Relaxed surfaces of Co3InSnS2 (R-3m)

Miller indices refer to the conventional cell with roughly a = 5.3 Å, c = 13.5 Å. A slab's termination, or an adsorbate's site, needn't be the most stable one. Unless it was free, the lattice is the bulk crystal's, which may come from another functional.

A (0001) slab (24 Co, 8 In, 16 S and 8 Sn atoms), relaxed in r2SCAN:
56
Lattice="5.2516 0 0 0 9.096 0 0 0 32.3764" pbc="T T F"
In 0 0.075 7.286
S 2.626 7.439 7.836
S 0 3.191 7.867
Co 0 1.58 9.432
Co 1.353 8.313 9.411
Co 3.899 8.313 9.411
Sn 2.626 1.557 9.493
Co 1.284 3.776 9.496
Co 3.968 3.776 9.496
Sn 0 6.035 9.529
Co 2.626 6.094 9.497
S 0 0.007 10.874
S 2.626 4.542 10.976
In 0 3.051 11.692
In 2.626 7.574 11.689
S 2.626 1.502 12.408
S 0 6.079 12.425
Co 1.312 2.271 13.926
Co 3.94 2.271 13.926
Sn 2.626 4.547 13.857
Co 0 4.551 13.932
Co 1.312 6.826 13.943
Co 3.939 6.826 13.943
Co 2.626 9.094 13.94
Sn 0 0.003 13.97
S 0 3.034 15.445
S 2.626 7.578 15.459
In 2.626 1.542 16.185
In 0 6.038 16.192
S 0 0.002 16.917
S 2.626 4.546 16.931
Co 1.313 0.754 18.434
Co 3.938 0.754 18.434
Co 2.626 3.029 18.445
Co 0 7.582 18.436
Sn 2.626 7.577 18.406
Sn 0 3.033 18.519
Co 1.314 5.309 18.45
Co 3.938 5.309 18.45
S 2.626 1.501 19.952
S 0 6.078 19.968
In 0 0.006 20.687
In 2.626 4.529 20.685
S 0 3.038 21.4
S 2.626 7.573 21.503
Sn 2.626 1.545 22.847
Co 0 1.486 22.88
Co 1.342 3.804 22.88
Co 3.91 3.804 22.88
Sn 0 6.023 22.884
Co 2.626 6 22.944
Co 1.273 8.363 22.965
Co 3.978 8.363 22.965
S 0 0.141 24.541
S 2.626 4.389 24.51
In 2.626 7.505 25.09

A (0001) slab (12 Co, 4 In, 8 S and 4 Sn atoms), relaxed in r2SCAN with the first 14 atoms held:
28
Lattice="5.2516 0 0 -2.6258 4.548 0 0 0 31.6414" pbc="T T F"
In 0 3.032 11.679
S 2.626 1.516 12.414
Sn 0 0 13.934
Co 2.626 0 13.934
Co -1.313 2.274 13.934
Co 1.313 2.274 13.934
S 0 3.032 15.453
In 2.626 1.516 16.188
S 0 0 16.923
Co 1.313 0.758 18.443
Co 3.939 0.758 18.443
Sn 0 3.032 18.443
Co 2.626 3.032 18.443
S 2.626 1.516 19.962
In 0 0 7.069
S 0 3.032 7.847
Co 0 1.539 9.448
Co -1.293 3.779 9.448
Co 1.293 3.779 9.448
Sn 2.626 1.516 9.558
S 0 0 10.922
In 0 0 20.689
S 0 3.032 21.409
Co 0 1.483 22.896
Sn 2.626 1.516 22.922
Co -1.342 3.807 22.896
Co 1.342 3.807 22.896
S 0 0 24.453

A (01-15) slab (30 Co, 10 In, 20 S and 10 Sn atoms), relaxed in r2SCAN with the first 22 atoms held:
70
Lattice="5.2516 0 0 0 17.6396 0 0 0 25.9658" pbc="T T F"
S 2.626 7.843 11.576
S 0 16.663 11.576
Co 0 4.46 11.82
Sn 2.626 4.46 11.82
Sn 0 13.28 11.82
Co 2.626 13.28 11.82
S 2.626 1.078 12.065
S 0 9.897 12.065
Co 1.313 2.506 12.983
Co 3.939 2.506 12.983
In 0 6.916 12.983
Co 1.313 11.326 12.983
Co 3.939 11.326 12.983
In 2.626 15.736 12.983
S 0 3.934 13.901
S 2.626 12.754 13.901
Sn 0 0.552 14.145
Co 2.626 0.552 14.145
Co 0 9.371 14.145
Sn 2.626 9.371 14.145
S 2.626 5.989 14.39
S 0 14.808 14.39
S 0 0.184 7.322
Sn 0 3.459 7.334
Co 2.626 3.464 7.418
S 2.626 9.197 7.499
S 0 11.909 7.992
In 2.626 5.847 8.321
Co 1.283 1.46 8.489
Co 3.969 1.46 8.489
Co 1.271 10.342 8.542
Co 3.981 10.342 8.542
In 0 14.54 8.551
S 2.626 2.843 9.37
Co 2.626 8.294 9.41
Co 0 17.03 9.391
Sn 2.626 17.179 9.506
Sn 0 8.453 9.65
S 0 5.005 9.737
S 2.626 13.796 9.704
In 0 1.999 10.682
Co 1.306 6.427 10.668
Co 3.945 6.427 10.668
In 2.626 10.881 10.679
Co 1.337 15.22 10.726
Co 3.914 15.22 10.726
Co 1.337 16.251 15.239
Co 3.914 16.251 15.239
In 2.626 2.951 15.286
Co 1.306 7.405 15.298
Co 3.945 7.405 15.298
In 0 11.833 15.284
S 0 8.826 16.229
S 2.626 0.036 16.261
Sn 0 5.379 16.316
Sn 2.626 14.292 16.459
Co 2.626 5.538 16.556
S 2.626 10.989 16.596
Co 0 14.441 16.575
Co 1.271 3.49 17.423
Co 3.981 3.49 17.423
In 0 16.931 17.415
Co 1.283 12.371 17.477
Co 3.969 12.371 17.477
In 2.626 7.985 17.645
S 0 1.922 17.974
S 2.626 4.634 18.467
Co 2.626 10.368 18.548
Sn 0 10.373 18.632
S 0 13.647 18.643

A (01-12) slab (12 Co, 4 In, 8 S and 4 Sn atoms), relaxed in r2SCAN with the first 14 atoms held:
28
Lattice="5.2516 0 0 0 5.4337 0 0 0 27.7683" pbc="T T F"
S 2.626 0.122 10.944
Co 1.313 1.806 11.163
Co 3.939 1.806 11.163
S 0 3.49 11.382
Sn 0 0.537 13.05
Co 2.626 0.537 13.05
In 2.626 3.254 13.05
S 0 3.018 14.718
Co 1.313 4.702 14.937
Co 3.939 4.702 14.937
S 2.626 0.952 15.156
In 0 0.716 16.824
Co 0 3.433 16.824
Sn 2.626 3.433 16.824
S 0 3.046 7.084
S 2.626 0.669 7.305
Co 1.376 4.466 7.715
Co 3.876 4.466 7.715
Sn 2.626 2.791 9.127
Co 0 3.071 9.248
In 0 0.437 9.333
S 2.626 0.474 18.464
Co 1.31 2.125 18.666
Co 3.941 2.125 18.666
S 0 3.801 18.974
Co 2.626 0.828 20.507
Sn 0 0.769 20.571
In 2.626 3.608 20.565

A (10-17) slab (18 Co, 6 In, 12 S and 6 Sn atoms), relaxed in r2SCAN with the first 16 atoms held:
42
Lattice="5.2516 0 0 -2.6258 11.5303 0 0 0 26.7064" pbc="T T F"
Co 0 7.858 11.533
Sn 2.626 7.858 11.533
S 0 5.869 12.338
In 2.626 4.186 12.422
Co -1.313 9.951 12.422
Co 1.313 9.951 12.422
S 0 2.503 12.506
Co 0 0.514 13.311
Sn 2.626 0.514 13.311
S 2.626 10.054 14.117
Co 1.313 2.607 14.201
Co 3.939 2.607 14.201
In 0 8.372 14.201
S 2.626 6.689 14.284
Sn 0 4.699 15.09
Co 2.626 4.699 15.09
S 0 0.458 7.862
Co 1.192 1.678 9.041
Co 4.06 1.678 9.04
S 2.626 5.674 8.954
Sn 0 3.814 9.746
Co 2.626 3.662 9.837
S 2.626 1.666 10.51
Co 1.356 5.754 10.683
Co 3.895 5.754 10.683
S 0 9.804 10.652
In 2.626 11.519 10.713
In 0 1.007 15.94
S 2.626 2.717 15.902
Co -1.304 6.794 15.981
Co 1.304 6.794 15.981
S -0.001 10.883 16.072
Sn 2.625 8.928 16.713
Co -0.001 8.873 16.818
S 0 6.891 17.738
Co -1.333 10.947 17.734
Co 1.331 10.947 17.734
In 2.626 5.161 17.819
Co -0.001 1.485 18.499
Sn 2.624 1.698 18.502
S 2.625 11.179 19.463
In -0.001 9.413 19.556
